Relaxed point defects in ZnN6 (P21/c)

Each is one defect in a periodic cell, named by the atoms that it adds and removes. Nearby atoms may have rearranged, and its site needn't be the most stable one. Unless it was free, the lattice is the bulk crystal's, which may come from another functional.

V in place of one Zn atom (N96VZn15, atomic moments summing to 0.9 μB), loosely relaxed in r2SCAN+rVV10:
112
Lattice="-6.1083 0 6.7497 -7.6254 0 -6.8129 0 -16.0526 0" pbc="T T T"
V -7.644 -13.961 -6.513
N -7.256 -3.979 -5.993
N -7.19 -4.861 -5.267
N -7.864 -1.066 -5.308
N -5.709 -12.653 -4.925
N -9.057 -8.582 -4.567
N -5.591 -8.638 -4.546
N -7.147 -5.819 -4.505
N -9.471 -11.785 -4.387
N -7.199 -1.297 -4.359
N -5.586 -11.794 -4.177
Zn -5.432 -6.652 -4.024
Zn -8.886 -6.596 -4.01
N -10.318 -1.653 -3.594
N -7.73 -14.207 -3.468
N -6.555 -1.519 -3.405
N -4.301 -14.487 -3.197
Zn -9.046 -9.364 -2.704
Zn -5.585 -9.396 -2.665
N -7.371 -14.729 -2.505
N -8.714 -4.277 -2.408
N -5.186 -4.333 -2.376
N -10.783 -14.927 -2.314
N -7.333 -10.269 -2.297
N -10.769 -10.227 -2.254
N -4 -14.974 -2.197
N -3.862 -10.257 -2.217
N -8.892 -7.425 -2.179
N -5.43 -7.446 -2.169
N -5.071 -3.361 -1.775
N -8.632 -3.283 -1.839
N -12.109 -3.156 -1.784
N -10.652 -11.271 -1.635
N -7.245 -11.253 -1.58
N -3.79 -11.279 -1.553
N -6.995 -15.283 -1.499
N -10.321 -15.399 -1.3
Zn -6.756 -1.266 -1.263
N -3.674 -15.488 -1.153
N -11.877 -6.977 -1.198
N -1.545 -6.945 -1.16
N -8.542 -2.229 -1.232
N -12.021 -2.103 -1.17
N -1.574 -2.094 -1.166
N -10.499 -12.245 -1.05
N -8.437 -6.973 -1.15
N -4.968 -6.98 -1.149
N -5.02 -2.327 -1.133
N -7.117 -12.168 -0.902
N -3.69 -12.233 -0.926
Zn -10.244 -1.332 -0.8
Zn -3.353 -1.405 -0.674
N -11.445 -6.534 -0.231
N -8.013 -6.546 -0.173
N -4.537 -6.533 -0.182
N -1.17 -6.464 -0.187
N -9.136 -9.597 0.236
N -5.702 -9.572 0.223
N -2.24 -9.529 0.24
N -12.589 -9.65 0.264
Zn -6.933 -14.667 0.413
Zn -10.36 -14.698 0.598
Zn -3.562 -14.757 0.738
N -6.611 -4.003 0.728
N -6.741 -0.587 0.76
N -10.002 -3.888 0.891
N -3.084 -3.869 0.902
N -8.633 -13.821 1.013
N -1.898 -13.702 1.033
N -5.266 -13.811 1.072
N -11.95 -13.593 1.056
N -10.301 -0.588 1.092
N -12.159 -9.149 1.209
N -8.71 -9.15 1.207
N -5.307 -9.122 1.204
N -1.85 -9.064 1.219
N -3.349 -0.634 1.196
N -6.488 -4.868 1.466
N -9.896 -4.821 1.546
N -3.026 -4.784 1.588
N -8.556 -12.807 1.685
N -1.9 -12.705 1.744
N -6.332 -1.171 1.746
N -5.215 -12.806 1.758
N -9.836 -1.09 2.097
N -8.252 -8.675 2.223
N -4.886 -8.642 2.234
N -9.818 -5.825 2.24
N -6.399 -5.808 2.246
N -3.013 -1.149 2.24
N -8.455 -11.867 2.336
N -2.981 -5.77 2.31
N -5.139 -11.87 2.418
Zn -8.103 -6.679 2.69
Zn -4.696 -6.646 2.725
N -5.954 -1.732 2.677
N -9.413 -1.577 3.047
N -7.094 -14.497 3.347
N -3.585 -14.476 3.53
N -7.3 -15.457 3.869
Zn -8.244 -9.405 4.109
Zn -4.869 -9.396 4.098
N -7.824 -4.098 4.33
N -4.568 -4.141 4.45
N -6.549 -10.39 4.598
N -8.052 -7.452 4.562
N -4.716 -7.442 4.594
N -7.73 -3.13 4.939
N -6.441 -11.421 5.21
N -6.288 -12.412 5.785
N -5.93 -15.275 6.154
Zn -6.045 -1.188 6.283

V in place of one Zn atom (N96VZn15, charge +2, atomic moments summing to 1 μB), loosely relaxed in r2SCAN+rVV10:
112
Lattice="-6.1083 0 6.7497 -7.6254 0 -6.8129 0 -16.0526 0" pbc="T T T"
N -7.359 -3.855 -5.96
V -7.684 -14.853 -5.664
N -7.466 -0.708 -5.493
N -7.246 -4.776 -5.283
N -5.917 -12.814 -5.131
N -5.804 -11.817 -4.593
N -9.04 -8.621 -4.57
N -5.567 -8.596 -4.559
N -7.163 -5.76 -4.569
N -9.349 -11.851 -4.491
N -7.078 -1.306 -4.488
Zn -8.875 -6.652 -4.125
Zn -5.46 -6.63 -4.068
N -7.679 -14.658 -3.659
N -10.078 -1.543 -3.666
N -6.703 -1.904 -3.595
N -4.386 -14.505 -3.228
Zn -5.557 -9.356 -2.668
Zn -9.004 -9.328 -2.657
N -7.379 -14.99 -2.57
N -8.755 -4.174 -2.565
N -5.197 -4.258 -2.523
N -7.285 -10.312 -2.36
N -10.798 -14.974 -2.306
N -4.017 -14.991 -2.252
N -10.719 -10.283 -2.309
N -3.853 -10.309 -2.285
N -8.834 -7.374 -2.225
N -5.442 -7.406 -2.19
N -5.14 -3.368 -1.805
N -8.606 -3.294 -1.849
N -7.221 -11.331 -1.692
N -10.668 -11.28 -1.61
N -3.762 -11.303 -1.583
N -7.091 -15.34 -1.492
N -10.385 -15.485 -1.288
N -11.87 -6.868 -1.308
N -3.62 -15.503 -1.229
N -8.409 -6.851 -1.219
N -5.03 -6.918 -1.16
N -1.575 -6.946 -1.213
N -11.963 -2.186 -1.223
N -1.662 -2.179 -1.166
N -7.138 -12.295 -1.073
N -5.125 -2.399 -1.056
N -8.478 -2.32 -1.11
N -10.594 -12.222 -0.956
N -3.643 -12.238 -0.927
Zn -10.204 -1.42 -0.764
Zn -3.44 -1.435 -0.714
N -11.488 -6.364 -0.349
N -8.01 -6.337 -0.27
N -1.177 -6.477 -0.243
N -4.648 -6.441 -0.186
Zn -6.827 -2.123 -0.064
N -9.046 -9.593 0.133
N -5.676 -9.632 0.172
N -2.255 -9.565 0.246
N -12.472 -9.489 0.153
Zn -6.954 -14.655 0.401
Zn -3.592 -14.752 0.633
Zn -10.303 -14.74 0.556
N -10.039 -3.813 0.922
N -3.127 -3.822 0.91
N -12.117 -13.886 1.005
N -8.637 -13.873 1.062
N -5.277 -13.861 1.062
N -1.795 -13.917 1.147
N -5.286 -9.158 1.145
N -12.088 -9.052 1.146
N -8.651 -9.14 1.114
N -10.262 -0.632 1.108
N -6.771 -0.525 1.107
N -1.849 -9.104 1.219
N -3.336 -0.634 1.153
N -6.657 -3.589 1.365
N -9.922 -4.776 1.534
N -3.033 -4.771 1.547
N -8.566 -12.84 1.717
N -5.21 -12.834 1.731
N -1.773 -12.85 1.776
N -6.523 -4.665 1.76
N -8.224 -8.67 2.147
N -9.835 -1.107 2.142
N -4.873 -8.664 2.171
N -9.839 -5.805 2.183
N -6.422 -5.766 2.225
N -2.967 -5.782 2.224
N -2.887 -1.101 2.178
N -6.329 -0.731 2.227
N -8.484 -11.885 2.342
N -5.107 -11.893 2.372
Zn -8.16 -6.711 2.639
Zn -4.673 -6.705 2.592
N -9.448 -1.566 3.122
N -5.906 -0.928 3.275
N -3.56 -14.489 3.538
N -7.016 -14.226 4.027
Zn -8.235 -9.41 4.044
Zn -4.814 -9.369 4.081
N -4.572 -4.023 4.109
N -7.914 -4.178 4.319
N -6.521 -10.283 4.545
N -8.111 -7.443 4.515
N -4.656 -7.4 4.493
N -4.449 -3.14 4.827
N -7.818 -3.218 4.933
N -6.691 -14.74 4.993
N -6.452 -11.188 5.357
N -6.334 -15.351 5.997
N -6.359 -12.033 6.129
Zn -6.061 -1.419 6.11

V in place of one Zn atom (N96VZn15, charge +2, atomic moments summing to 1 μB), loosely relaxed in HSE06:
112
Lattice="-6.1083 0 6.7497 -7.6254 0 -6.8129 0 -16.0526 0" pbc="T T T"
N -7.359 -3.861 -5.941
V -7.672 -14.831 -5.667
N -7.454 -0.674 -5.486
N -7.253 -4.78 -5.278
N -5.918 -12.818 -5.138
N -5.798 -11.836 -4.601
N -9.032 -8.63 -4.578
N -5.558 -8.609 -4.57
N -7.176 -5.759 -4.571
N -9.345 -11.893 -4.476
N -7.068 -1.277 -4.487
Zn -8.894 -6.655 -4.126
Zn -5.468 -6.638 -4.072
N -7.671 -14.616 -3.676
N -10.089 -1.536 -3.692
N -6.698 -1.869 -3.603
N -4.385 -14.501 -3.221
Zn -5.546 -9.366 -2.678
Zn -8.994 -9.341 -2.668
N -7.366 -14.948 -2.593
N -8.763 -4.164 -2.573
N -5.197 -4.266 -2.524
N -10.805 -14.969 -2.299
N -4.013 -14.987 -2.258
N -10.709 -10.296 -2.306
N -7.276 -10.316 -2.346
N -3.845 -10.321 -2.281
N -8.846 -7.381 -2.224
N -5.446 -7.411 -2.192
N -8.618 -3.292 -1.863
N -5.143 -3.381 -1.816
N -7.217 -11.329 -1.684
N -10.662 -11.286 -1.611
N -3.762 -11.31 -1.585
N -7.077 -15.282 -1.525
N -10.383 -15.481 -1.294
N -11.879 -6.866 -1.302
N -3.611 -15.502 -1.246
N -5.038 -6.912 -1.175
N -1.587 -6.946 -1.211
N -8.425 -6.844 -1.231
N -11.971 -2.209 -1.222
N -1.663 -2.191 -1.165
N -7.137 -12.285 -1.072
N -5.126 -2.42 -1.068
N -8.493 -2.33 -1.121
N -10.595 -12.22 -0.964
N -3.649 -12.24 -0.939
Zn -10.219 -1.414 -0.765
Zn -3.445 -1.435 -0.723
N -11.498 -6.352 -0.36
N -1.19 -6.475 -0.254
N -8.031 -6.321 -0.298
N -4.658 -6.43 -0.214
Zn -6.831 -2.123 -0.077
N -9.044 -9.595 0.161
N -5.66 -9.645 0.197
N -12.472 -9.5 0.166
N -2.247 -9.578 0.262
Zn -6.94 -14.659 0.406
Zn -10.299 -14.728 0.551
Zn -3.566 -14.741 0.614
N -10.037 -3.817 0.926
N -3.133 -3.826 0.919
N -12.126 -13.887 1
N -8.625 -13.863 1.064
N -5.259 -13.856 1.059
N -1.76 -13.929 1.143
N -12.084 -9.066 1.146
N -8.651 -9.14 1.129
N -10.27 -0.623 1.11
N -3.346 -0.631 1.145
N -6.785 -0.528 1.101
N -5.276 -9.164 1.156
N -1.842 -9.116 1.222
N -6.649 -3.598 1.365
N -9.925 -4.772 1.532
N -3.046 -4.769 1.548
N -8.561 -12.839 1.722
N -5.199 -12.84 1.732
N -1.756 -12.874 1.782
N -6.529 -4.664 1.764
N -9.838 -1.1 2.131
N -8.226 -8.665 2.152
N -4.867 -8.661 2.172
N -9.848 -5.792 2.181
N -6.433 -5.758 2.221
N -2.984 -5.774 2.222
N -2.895 -1.098 2.161
N -6.346 -0.724 2.218
N -8.484 -11.893 2.341
N -5.107 -11.906 2.366
Zn -4.682 -6.703 2.617
Zn -8.172 -6.708 2.655
N -9.445 -1.558 3.098
N -5.93 -0.91 3.259
N -3.575 -14.486 3.559
Zn -8.225 -9.416 4.045
N -7.007 -14.228 4.083
Zn -4.806 -9.379 4.078
N -4.565 -4.031 4.119
N -7.903 -4.176 4.329
N -8.125 -7.445 4.527
N -4.669 -7.405 4.514
N -6.512 -10.3 4.552
N -4.448 -3.155 4.83
N -7.817 -3.222 4.935
N -6.68 -14.744 5.033
N -6.441 -11.191 5.368
N -6.318 -15.359 6.03
N -6.351 -12.026 6.136
Zn -6.061 -1.43 6.138

V in place of one Zn atom (N96VZn15, charge +1, atomic moments summing to 1.8 μB), relaxed in HSE06:
112
Lattice="-6.1083 0 6.7497 -7.6254 0 -6.8129 0 -16.0526 0" pbc="T T T"
N -7.356 -3.993 -6.099
V -7.677 -14.909 -5.716
N -7.492 -0.811 -5.561
N -7.254 -4.847 -5.356
N -5.921 -12.801 -5.03
N -9.333 -12.857 -4.921
N -9.032 -8.635 -4.567
N -5.571 -8.601 -4.569
N -7.179 -5.763 -4.564
N -7.087 -1.454 -4.611
N -5.825 -11.831 -4.454
N -9.245 -11.917 -4.295
Zn -8.896 -6.657 -4.104
Zn -5.468 -6.632 -4.051
N -6.706 -2.064 -3.737
N -10.122 -1.555 -3.722
N -7.646 -14.876 -3.555
N -4.342 -14.438 -3.214
Zn -9.01 -9.362 -2.667
Zn -5.567 -9.381 -2.694
N -7.327 -15.187 -2.493
N -8.739 -4.226 -2.441
N -10.835 -14.953 -2.302
N -3.963 -14.921 -2.253
N -10.737 -10.272 -2.287
N -7.29 -10.302 -2.301
N -3.857 -10.288 -2.27
N -5.203 -4.312 -2.287
N -8.846 -7.402 -2.214
N -5.465 -7.427 -2.181
N -7.219 -11.387 -1.772
N -8.629 -3.281 -1.824
N -5.146 -3.323 -1.737
N -10.684 -11.274 -1.61
N -3.764 -11.285 -1.586
N -7.013 -15.523 -1.402
N -10.369 -15.433 -1.299
N -7.127 -12.414 -1.288
N -11.868 -6.879 -1.287
N -11.971 -2.2 -1.255
N -3.557 -15.429 -1.239
N -5.018 -6.964 -1.162
N -1.592 -6.955 -1.207
N -8.434 -6.883 -1.208
N -8.543 -2.256 -1.173
N -5.111 -2.252 -1.159
N -1.678 -2.214 -1.196
N -10.605 -12.218 -0.979
N -3.639 -12.219 -0.949
Zn -10.26 -1.357 -0.764
Zn -3.4 -1.354 -0.749
Zn -6.836 -1.526 -0.546
N -11.465 -6.392 -0.339
N -8.048 -6.38 -0.261
N -4.6 -6.519 -0.201
N -1.184 -6.518 -0.238
N -5.683 -9.677 0.239
N -9.085 -9.585 0.178
N -12.514 -9.486 0.177
N -2.273 -9.589 0.286
Zn -6.928 -14.569 0.412
Zn -10.34 -14.636 0.546
Zn -3.514 -14.655 0.621
N -3.139 -3.852 0.898
N -10.052 -3.792 0.94
N -8.632 -13.777 1.027
N -5.234 -13.779 1.045
N -12.117 -13.825 1.058
N -8.686 -9.113 1.137
N -6.589 -3.68 1.101
N -10.275 -0.557 1.1
N -3.327 -0.579 1.127
N -6.808 -0.458 1.114
N -1.756 -13.857 1.191
N -5.295 -9.172 1.185
N -12.113 -9.056 1.153
N -1.856 -9.125 1.241
N -3.044 -4.782 1.545
N -9.945 -4.738 1.561
N -6.496 -4.679 1.638
N -8.569 -12.776 1.718
N -5.166 -12.798 1.764
N -8.259 -8.62 2.15
N -2.903 -1.082 2.136
N -9.825 -1.039 2.111
N -4.88 -8.645 2.186
N -9.864 -5.75 2.224
N -2.981 -5.775 2.238
N -6.427 -5.739 2.215
N -6.376 -0.824 2.18
N -5.065 -11.894 2.441
N -8.493 -11.849 2.367
Zn -4.714 -6.667 2.628
Zn -8.146 -6.645 2.651
N -9.412 -1.497 3.069
N -5.971 -1.158 3.19
N -3.641 -14.499 3.559
N -7.001 -14.266 3.943
Zn -8.244 -9.394 4.027
Zn -4.83 -9.368 4.084
N -4.527 -4.088 4.168
N -7.943 -4.186 4.284
N -6.54 -10.273 4.539
N -8.14 -7.424 4.522
N -4.677 -7.392 4.525
N -4.424 -3.179 4.838
N -6.657 -14.795 4.886
N -7.851 -3.235 4.896
N -6.471 -11.18 5.342
N -6.282 -15.394 5.875
Zn -6.073 -1.375 5.998
N -6.379 -12.024 6.098

V in place of one Zn atom (N96VZn15, atomic moments summing to 0.9 μB), loosely relaxed in HSE06:
112
Lattice="-6.1083 0 6.7497 -7.6254 0 -6.8129 0 -16.0526 0" pbc="T T T"
V -7.635 -14.012 -6.482
N -7.248 -3.973 -5.991
N -7.19 -4.848 -5.272
N -7.856 -1.076 -5.297
N -5.695 -12.64 -4.925
N -9.045 -8.591 -4.582
N -5.581 -8.634 -4.564
N -7.155 -5.796 -4.509
N -9.468 -11.782 -4.385
N -7.195 -1.311 -4.356
N -5.573 -11.785 -4.187
Zn -8.892 -6.598 -4.024
Zn -5.442 -6.642 -4.022
N -10.345 -1.666 -3.614
N -7.712 -14.213 -3.472
N -6.558 -1.531 -3.409
N -4.309 -14.48 -3.178
Zn -9.029 -9.369 -2.716
Zn -5.566 -9.397 -2.685
N -7.362 -14.724 -2.512
N -8.713 -4.277 -2.404
N -5.18 -4.319 -2.374
N -10.793 -14.943 -2.301
N -7.314 -10.269 -2.298
N -10.746 -10.248 -2.254
N -4.01 -14.966 -2.189
N -3.848 -10.269 -2.215
N -8.89 -7.424 -2.185
N -5.427 -7.443 -2.168
N -5.078 -3.355 -1.779
N -8.635 -3.291 -1.842
N -12.117 -3.166 -1.787
N -10.637 -11.288 -1.639
N -3.786 -11.287 -1.56
N -7.236 -11.248 -1.584
N -6.992 -15.272 -1.51
N -10.322 -15.412 -1.299
N -3.685 -15.48 -1.154
N -11.888 -6.965 -1.202
N -8.441 -6.97 -1.163
N -4.971 -6.973 -1.157
N -1.554 -6.933 -1.161
N -8.552 -2.244 -1.238
N -12.03 -2.122 -1.174
N -1.593 -2.104 -1.169
Zn -6.773 -1.262 -1.249
N -10.493 -12.257 -1.065
N -5.034 -2.327 -1.142
N -7.12 -12.159 -0.917
N -3.698 -12.238 -0.945
Zn -10.254 -1.346 -0.782
Zn -3.369 -1.397 -0.671
N -11.458 -6.518 -0.247
N -8.021 -6.543 -0.196
N -4.544 -6.528 -0.199
N -1.182 -6.449 -0.201
N -5.688 -9.58 0.244
N -2.227 -9.544 0.249
N -12.569 -9.661 0.271
N -9.114 -9.606 0.259
Zn -6.927 -14.66 0.396
Zn -10.352 -14.693 0.599
Zn -3.553 -14.752 0.737
N -6.613 -3.994 0.728
N -6.762 -0.583 0.762
N -10.002 -3.889 0.893
N -3.09 -3.876 0.901
N -8.62 -13.815 1.03
N -1.901 -13.679 1.038
N -5.264 -13.804 1.081
N -11.933 -13.568 1.055
N -10.303 -0.589 1.102
N -12.146 -9.155 1.203
N -8.692 -9.153 1.216
N -5.299 -9.126 1.214
N -1.838 -9.078 1.215
N -3.361 -0.632 1.198
N -6.495 -4.851 1.461
N -9.899 -4.814 1.544
N -3.032 -4.783 1.581
N -8.541 -12.812 1.705
N -6.354 -1.169 1.737
N -5.217 -12.809 1.767
N -1.9 -12.694 1.752
N -9.845 -1.097 2.097
N -8.235 -8.67 2.221
N -4.881 -8.64 2.234
N -9.824 -5.809 2.239
N -6.409 -5.781 2.243
N -3.031 -1.157 2.231
N -2.988 -5.76 2.304
N -8.444 -11.881 2.352
N -5.143 -11.879 2.419
Zn -8.109 -6.669 2.698
Zn -4.708 -6.638 2.733
N -5.979 -1.731 2.657
N -9.424 -1.587 3.034
N -7.085 -14.507 3.369
N -3.604 -14.494 3.558
N -7.306 -15.47 3.864
Zn -8.241 -9.402 4.104
Zn -4.834 -9.4 4.094
N -7.828 -4.094 4.337
N -4.571 -4.143 4.451
N -6.534 -10.397 4.612
N -8.059 -7.446 4.571
N -4.722 -7.438 4.6
N -7.743 -3.134 4.938
N -6.429 -11.414 5.228
N -6.292 -12.388 5.813
N -5.92 -15.272 6.147
Zn -6.059 -1.198 6.288

V in place of one Zn atom (N96VZn15, charge -1), loosely relaxed in HSE06:
112
Lattice="-6.1083 0 6.7497 -7.6254 0 -6.8129 0 -16.0526 0" pbc="T T T"
N -7.244 -4.005 -6.023
N -7.819 -1.118 -5.356
N -7.193 -4.862 -5.282
N -5.768 -12.666 -4.922
N -9.366 -11.764 -4.472
N -9.03 -8.602 -4.535
N -5.605 -8.644 -4.538
N -7.158 -5.788 -4.492
N -7.185 -1.316 -4.393
N -5.645 -11.822 -4.174
Zn -5.444 -6.656 -4.044
Zn -8.885 -6.618 -4.021
N -10.308 -1.649 -3.635
N -6.574 -1.518 -3.421
N -7.791 -14.101 -3.313
N -4.307 -14.448 -3.184
Zn -9.038 -9.362 -2.663
Zn -5.56 -9.381 -2.65
N -7.386 -14.67 -2.412
N -8.717 -4.265 -2.404
N -10.727 -14.933 -2.349
N -5.167 -4.308 -2.338
N -3.978 -14.934 -2.205
N -10.712 -10.32 -2.24
N -7.308 -10.257 -2.25
N -3.858 -10.265 -2.211
N -8.873 -7.413 -2.158
N -5.443 -7.422 -2.164
N -8.633 -3.282 -1.838
N -5.064 -3.333 -1.759
N -12.114 -3.153 -1.77
N -10.579 -11.351 -1.619
N -6.954 -15.267 -1.46
N -3.833 -11.266 -1.529
N -7.217 -11.229 -1.53
N -10.314 -15.411 -1.325
Zn -6.765 -1.244 -1.266
N -3.619 -15.448 -1.181
N -11.868 -7.062 -1.151
N -4.979 -6.966 -1.15
N -1.583 -6.958 -1.157
N -8.541 -2.238 -1.229
N -12.024 -2.093 -1.187
N -1.573 -2.067 -1.179
N -8.429 -6.943 -1.143
N -5.02 -2.295 -1.138
N -10.448 -12.319 -1.037
N -3.794 -12.203 -0.888
N -7.093 -12.136 -0.858
Zn -10.245 -1.339 -0.79
Zn -3.35 -1.367 -0.688
N -11.453 -6.59 -0.198
N -8.012 -6.499 -0.181
N -4.549 -6.539 -0.186
N -1.191 -6.498 -0.191
V -13.677 -13.785 -0.041
N -9.166 -9.545 0.214
N -12.627 -9.705 0.331
N -5.725 -9.55 0.283
N -2.35 -9.495 0.327
Zn -6.903 -14.688 0.459
Zn -10.391 -14.672 0.563
Zn -3.438 -14.708 0.701
N -6.513 -4.03 0.81
N -6.768 -0.617 0.803
N -10.003 -3.869 0.901
N -8.635 -13.838 0.998
N -1.728 -13.675 0.963
N -3.117 -3.913 0.956
N -5.203 -13.869 1.099
N -12.013 -13.603 1.065
N -10.322 -0.569 1.088
N -12.187 -9.179 1.243
N -8.762 -9.096 1.183
N -3.312 -0.6 1.183
N -5.315 -9.145 1.268
N -1.898 -9.06 1.277
N -6.429 -4.898 1.536
N -8.594 -12.788 1.607
N -9.904 -4.791 1.558
N -3.061 -4.826 1.63
N -5.154 -12.84 1.74
N -1.759 -12.674 1.664
N -6.331 -1.185 1.774
N -9.857 -1.064 2.086
N -8.536 -11.815 2.191
N -8.336 -8.628 2.203
N -2.987 -1.134 2.21
N -5.076 -11.882 2.345
N -4.876 -8.722 2.305
N -9.832 -5.779 2.259
N -6.381 -5.84 2.306
N -3.007 -5.804 2.348
Zn -8.125 -6.661 2.725
N -5.93 -1.729 2.694
Zn -4.696 -6.748 2.807
N -9.43 -1.541 3.027
N -7.115 -14.44 3.301
N -3.48 -14.473 3.491
N -7.303 -15.404 3.809
Zn -8.193 -9.461 4.065
Zn -4.916 -9.607 4.2
N -7.803 -4.06 4.331
N -6.614 -10.458 4.532
N -4.572 -4.147 4.498
N -8.115 -7.454 4.58
N -4.677 -7.564 4.659
N -7.721 -3.097 4.931
N -6.932 -11.566 5.07
N -6.231 -12.446 5.596
N -5.894 -15.192 6.028
Zn -6.036 -1.094 6.223

V in place of one Zn atom (N96VZn15, charge -2, atomic moments summing to 0.9 μB), loosely relaxed in HSE06:
112
Lattice="-6.1083 0 6.7497 -7.6254 0 -6.8129 0 -16.0526 0" pbc="T T T"
N -7.356 -4.23 -6.219
N -7.542 -1.047 -5.712
N -7.247 -5.024 -5.417
V -7.81 -15.031 -5.305
N -6.953 -13.384 -5.076
N -7.094 -1.729 -4.851
N -7.112 -12.182 -4.75
N -9.009 -8.687 -4.61
N -5.519 -8.643 -4.555
N -7.149 -5.888 -4.565
N -8.459 -11.902 -4.527
Zn -5.393 -6.63 -4.042
N -6.673 -2.33 -3.963
Zn -8.824 -6.748 -3.907
N -10.295 -1.8 -3.768
N -7.676 -15.465 -3.458
Zn -8.854 -10.298 -3.421
N -4.289 -14.091 -3.001
Zn -5.536 -9.373 -2.658
N -10.636 -10.535 -2.478
N -7.529 -14.649 -2.443
N -8.758 -4.341 -2.357
N -7.208 -10.332 -2.265
N -3.794 -10.247 -2.295
N -10.944 -14.962 -2.17
N -5.375 -7.41 -2.188
N -3.973 -14.674 -2.072
N -8.728 -7.424 -2.077
N -5.306 -4.306 -2.083
Zn -6.98 -1.048 -2.066
N -8.665 -3.315 -1.87
N -12.007 -3.214 -1.843
N -10.692 -11.436 -1.663
N -5.253 -3.225 -1.723
N -3.693 -11.17 -1.51
N -7.087 -15.234 -1.396
N -7.135 -11.213 -1.431
N -8.544 -2.221 -1.364
N -5.253 -2.067 -1.365
N -10.456 -15.429 -1.173
N -11.702 -7.005 -1.243
N -4.878 -6.959 -1.187
N -11.958 -2.209 -1.17
N -1.788 -2.153 -1.156
N -3.631 -15.277 -1.086
N -8.321 -6.938 -1.08
N -10.728 -12.268 -0.89
N -3.578 -12.028 -0.774
Zn -3.541 -1.221 -0.775
Zn -10.202 -1.34 -0.695
N -7.064 -12.011 -0.627
N -1.042 -6.524 -0.509
N -11.346 -6.528 -0.271
N -4.42 -6.539 -0.234
N -7.92 -6.503 -0.087
N -9.201 -9.745 0.128
N -2.292 -9.228 0.106
N -12.429 -9.542 0.183
N -5.611 -9.51 0.163
Zn -6.916 -14.592 0.406
Zn -10.382 -14.578 0.688
Zn -3.414 -14.622 0.871
N -3.022 -3.998 0.85
N -8.727 -9.234 1.026
N -9.977 -3.743 0.954
N -8.647 -13.754 1.142
N -5.208 -13.759 1.143
N -5.217 -9.078 1.141
N -1.846 -8.958 1.117
N -12.044 -9.112 1.165
N -3.404 -0.604 1.167
N -10.175 -0.548 1.161
N -12.172 -14.174 1.28
N -6.275 -3.557 1.364
N -1.718 -13.861 1.524
N -2.922 -4.896 1.538
N -6.864 -0.283 1.483
N -9.9 -4.706 1.554
N -8.571 -12.741 1.796
N -5.186 -12.729 1.775
N -6.274 -4.61 1.791
N -1.836 -12.66 1.948
N -8.219 -8.699 1.983
N -3.03 -1.217 2.133
N -4.798 -8.619 2.169
N -9.818 -5.731 2.198
N -9.761 -0.999 2.195
Zn -8.049 -6.693 2.264
N -2.865 -5.869 2.264
N -6.294 -5.734 2.262
N -8.465 -11.787 2.408
N -5.147 -11.757 2.368
N -6.41 -0.611 2.51
Zn -4.626 -6.652 2.73
N -9.378 -1.42 3.184
N -5.935 -1 3.502
N -3.786 -14.51 3.705
Zn -8.188 -9.392 3.871
Zn -4.664 -9.477 4.002
N -7.143 -14.035 4.135
N -8.025 -4.074 4.244
N -8.065 -7.391 4.265
N -4.462 -4.164 4.346
N -6.465 -10.144 4.515
N -4.457 -7.507 4.546
N -7.958 -3.144 4.897
N -6.819 -14.621 5.059
N -6.484 -11.088 5.286
N -7.59 -6.936 5.272
Zn -6.111 -1.159 5.626
N -6.478 -15.267 6.021
N -6.488 -11.954 6.017
